Relaxed structures from a DFT study of NH3 adsorbed on fluorinated rutile SnO2(110), with 4.7 terminal F and 4.7 bridging F per nm²

They can include metastable forms and reference structures, such as a clean host or a free molecule. Learned potentials proposed many of the starting structures, and made any amorphous part.

A slab (F24H3NO84Sn48), relaxed in r2SCAN+rVV10 with the first 78 atoms held:
160
Lattice="11.7086 0 0 4.0184 10.9974 0 0 0 31" pbc="T T F"
F 2.622 1.834 5.001
F 5.241 3.667 5.001
F 7.865 5.499 5.001
F 10.487 7.33 5.001
F 13.108 9.16 5.001
F 4.019 10.996 5
F 7.162 0.92 5.77
F 9.783 2.751 5.77
F 12.404 4.586 5.769
F 3.317 6.419 5.77
F 5.939 8.251 5.77
F 8.559 10.085 5.769
Sn 11.705 0.003 6.897
Sn 2.618 1.837 6.897
Sn 5.239 3.67 6.898
Sn 7.86 5.502 6.898
Sn 10.481 7.336 6.897
Sn 13.102 9.168 6.897
O 9.626 0.186 7.003
O 4.697 1.655 7.011
O 12.247 2.019 7.004
O 7.318 3.487 7.01
O 3.159 3.853 7.006
O 9.939 5.321 7.011
O 5.781 5.686 7.006
O 12.559 7.154 7.012
O 8.402 7.519 7.005
O 3.473 8.987 7.01
O 11.023 9.352 7.005
O 6.094 10.82 7.011
Sn 5.851 0.004 7.1
Sn 8.472 1.837 7.101
Sn 11.093 3.67 7.098
Sn 13.714 5.503 7.1
Sn 4.627 7.336 7.1
Sn 7.248 9.169 7.099
O 7.161 0.921 8.353
O 9.782 2.755 8.352
O 12.402 4.587 8.352
O 3.316 6.42 8.352
O 5.937 8.254 8.352
O 8.558 10.087 8.352
O 11.704 0.006 8.982
O 2.617 1.838 8.983
O 5.239 3.671 8.984
O 7.86 5.503 8.984
O 10.481 7.336 8.983
O 13.102 9.17 8.983
Sn 1.308 0.92 10.277
Sn 3.929 2.753 10.277
Sn 6.55 4.586 10.278
Sn 9.171 6.419 10.278
Sn 11.792 8.252 10.277
Sn 14.413 10.085 10.277
O 9.217 0.771 10.363
Sn 7.162 0.921 10.416
O 5.106 1.071 10.364
O 11.839 2.604 10.364
Sn 9.783 2.753 10.415
O 7.727 2.903 10.363
O 2.751 4.437 10.364
Sn 12.404 4.586 10.414
O 10.348 4.736 10.364
O 5.373 6.27 10.362
Sn 3.317 6.42 10.415
O 12.969 6.569 10.362
O 7.994 8.103 10.363
Sn 5.938 8.252 10.415
O 3.882 8.402 10.363
O 10.614 9.936 10.362
Sn 8.559 10.085 10.415
O 6.503 10.235 10.362
O 11.706 0.004 11.594
O 2.618 1.837 11.595
O 5.239 3.671 11.595
O 7.86 5.504 11.595
O 10.482 7.336 11.595
O 13.102 9.169 11.594
O 7.162 0.915 12.445
O 9.788 2.751 12.444
O 12.412 4.59 12.45
O 3.315 6.416 12.454
O 5.942 8.253 12.454
O 8.553 10.079 12.45
Sn 2.621 1.841 13.614
Sn 5.241 3.668 13.63
Sn 7.862 5.5 13.63
Sn 10.478 7.334 13.614
O 9.645 0.161 13.666
O 4.676 1.687 13.663
O 12.269 1.975 13.713
O 7.295 3.52 13.67
O 3.188 3.824 13.68
O 9.917 5.351 13.663
O 5.807 5.649 13.689
O 12.54 7.194 13.722
O 8.42 7.483 13.68
O 3.455 9.012 13.66
Sn 13.118 9.178 13.673
O 11.059 9.316 13.714
O 6.063 10.853 13.722
Sn 15.71 10.99 13.673
Sn 5.85 0.001 13.753
Sn 8.472 1.838 13.752
Sn 11.097 3.67 13.752
Sn 13.718 5.506 13.781
Sn 4.63 7.333 13.763
Sn 7.244 9.167 13.781
O 7.14 0.95 15.039
O 9.763 2.785 15.038
O 12.405 4.565 15.049
O 8.579 10.077 15.05
O 3.332 6.424 15.069
O 5.928 8.24 15.069
O 2.672 1.857 15.662
O 5.258 3.659 15.699
O 7.864 5.482 15.699
O 10.445 7.292 15.662
O 13.174 9.205 15.765
O 15.666 10.947 15.765
Sn 1.352 0.906 16.833
Sn 11.791 8.206 16.833
O 9.221 0.767 16.937
O 11.87 2.555 16.985
Sn 3.951 2.752 16.959
O 2.798 4.395 17.048
Sn 6.544 4.595 16.952
Sn 9.165 6.398 16.959
O 12.94 6.533 16.951
O 8.017 8.045 17.048
O 10.65 9.89 16.985
O 6.547 10.25 16.951
Sn 7.164 0.914 17.103
O 5.105 1.099 17.076
Sn 9.789 2.75 17.103
O 7.703 2.938 17.101
Sn 12.422 4.548 17.134
O 10.322 4.746 17.076
O 5.388 6.248 17.07
O 3.849 8.45 17.148
Sn 8.589 10.056 17.135
Sn 3.301 6.43 17.153
Sn 5.934 8.271 17.154
Sn 14.393 10.114 17.263
F 2.632 1.824 18.233
F 10.489 7.318 18.233
F 0.379 0.019 18.319
F 5.253 3.673 18.297
F 7.853 5.491 18.297
F 12.958 8.814 18.319
F 7.303 0.759 19.019
F 9.888 2.565 19.018
F 12.407 4.539 19.038
F 8.603 10.067 19.038
F 3.259 6.413 19.058
F 5.964 8.305 19.058
N 13.974 10.715 19.402
H 10.283 0.671 19.56
H 12.967 10.721 19.567
H 14.424 10.085 20.06

A slab (F24H3NO84Sn48), relaxed in r2SCAN+rVV10 with the first 78 atoms held:
160
Lattice="11.7086 0 0 4.0184 10.9974 0 0 0 31" pbc="T T F"
F 2.622 1.834 5.001
F 5.241 3.667 5.001
F 7.865 5.499 5.001
F 10.487 7.33 5.001
F 13.108 9.16 5.001
F 4.019 10.996 5
F 7.162 0.92 5.77
F 9.783 2.751 5.77
F 12.404 4.586 5.769
F 3.317 6.419 5.77
F 5.939 8.251 5.77
F 8.559 10.085 5.769
Sn 11.705 0.003 6.897
Sn 2.618 1.837 6.897
Sn 5.239 3.67 6.898
Sn 7.86 5.502 6.898
Sn 10.481 7.336 6.897
Sn 13.102 9.168 6.897
O 9.626 0.186 7.003
O 4.697 1.655 7.011
O 12.247 2.019 7.004
O 7.318 3.487 7.01
O 3.159 3.853 7.006
O 9.939 5.321 7.011
O 5.781 5.686 7.006
O 12.559 7.154 7.012
O 8.402 7.519 7.005
O 3.473 8.987 7.01
O 11.023 9.352 7.005
O 6.094 10.82 7.011
Sn 5.851 0.004 7.1
Sn 8.472 1.837 7.101
Sn 11.093 3.67 7.098
Sn 13.714 5.503 7.1
Sn 4.627 7.336 7.1
Sn 7.248 9.169 7.099
O 7.161 0.921 8.353
O 9.782 2.755 8.352
O 12.402 4.587 8.352
O 3.316 6.42 8.352
O 5.937 8.254 8.352
O 8.558 10.087 8.352
O 11.704 0.006 8.982
O 2.617 1.838 8.983
O 5.239 3.671 8.984
O 7.86 5.503 8.984
O 10.481 7.336 8.983
O 13.102 9.17 8.983
Sn 1.308 0.92 10.277
Sn 3.929 2.753 10.277
Sn 6.55 4.586 10.278
Sn 9.171 6.419 10.278
Sn 11.792 8.252 10.277
Sn 14.413 10.085 10.277
O 9.217 0.771 10.363
Sn 7.162 0.921 10.416
O 5.106 1.071 10.364
O 11.839 2.604 10.364
Sn 9.783 2.753 10.415
O 7.727 2.903 10.363
O 2.751 4.437 10.364
Sn 12.404 4.586 10.414
O 10.348 4.736 10.364
O 5.373 6.27 10.362
Sn 3.317 6.42 10.415
O 12.969 6.569 10.362
O 7.994 8.103 10.363
Sn 5.938 8.252 10.415
O 3.882 8.402 10.363
O 10.614 9.936 10.362
Sn 8.559 10.085 10.415
O 6.503 10.235 10.362
O 11.706 0.004 11.594
O 2.618 1.837 11.595
O 5.239 3.671 11.595
O 7.86 5.504 11.595
O 10.482 7.336 11.595
O 13.102 9.169 11.594
O 7.167 0.919 12.445
O 8.559 10.08 12.444
O 9.791 2.757 12.45
O 12.402 4.583 12.454
O 3.321 6.42 12.454
O 5.932 8.246 12.45
Sn 11.708 0.007 13.613
Sn 2.62 1.834 13.63
Sn 5.241 3.667 13.63
Sn 7.856 5.502 13.614
O 9.648 0.141 13.713
O 4.675 1.687 13.671
O 12.276 1.991 13.68
O 7.296 3.518 13.663
O 3.186 3.815 13.689
O 9.918 5.361 13.722
O 5.798 5.649 13.68
O 12.543 7.179 13.66
Sn 10.498 7.344 13.673
O 8.438 7.483 13.713
O 3.442 9.02 13.722
Sn 13.089 9.157 13.673
O 11.042 9.325 13.666
O 6.073 10.851 13.663
Sn 5.851 0.005 13.752
Sn 8.476 1.837 13.753
Sn 11.097 3.673 13.781
Sn 2.008 5.5 13.762
Sn 4.623 7.334 13.781
Sn 7.248 9.165 13.752
O 7.142 0.951 15.039
O 9.785 2.732 15.049
O 5.958 8.243 15.05
O 8.537 10.114 15.038
O 12.419 4.591 15.069
O 3.307 6.407 15.069
O 0.051 0.023 15.661
O 2.637 1.826 15.699
O 5.243 3.648 15.699
O 7.824 5.459 15.661
O 10.553 7.372 15.765
O 13.044 9.115 15.765
Sn 9.17 6.372 16.832
Sn 14.458 10.07 16.832
O 10.618 9.931 16.938
O 9.249 0.722 16.986
Sn 1.33 0.919 16.958
O 11.886 2.562 17.048
Sn 3.923 2.762 16.952
Sn 6.544 4.565 16.959
O 10.319 4.699 16.951
O 5.396 6.212 17.048
O 8.03 8.057 16.985
O 3.926 8.417 16.952
Sn 7.168 0.917 17.103
O 5.081 1.105 17.101
Sn 9.801 2.715 17.135
O 7.701 2.913 17.075
O 2.767 4.414 17.07
O 12.936 6.617 17.149
Sn 5.968 8.222 17.135
Sn 8.561 10.078 17.103
O 6.503 10.263 17.076
Sn 12.388 4.596 17.153
Sn 3.313 6.438 17.153
Sn 11.772 8.281 17.264
F 7.868 5.485 18.233
F 4.029 10.988 18.233
F 2.632 1.84 18.297
F 5.232 3.658 18.297
F 10.337 6.982 18.318
F 13.485 9.182 18.318
F 7.266 0.735 19.019
F 9.786 2.706 19.038
F 5.983 8.232 19.038
F 8.701 9.922 19.019
F 12.347 4.579 19.058
F 3.344 6.471 19.058
N 11.351 8.881 19.402
H 10.344 8.896 19.564
H 11.687 9.83 19.565
H 11.793 8.244 20.059
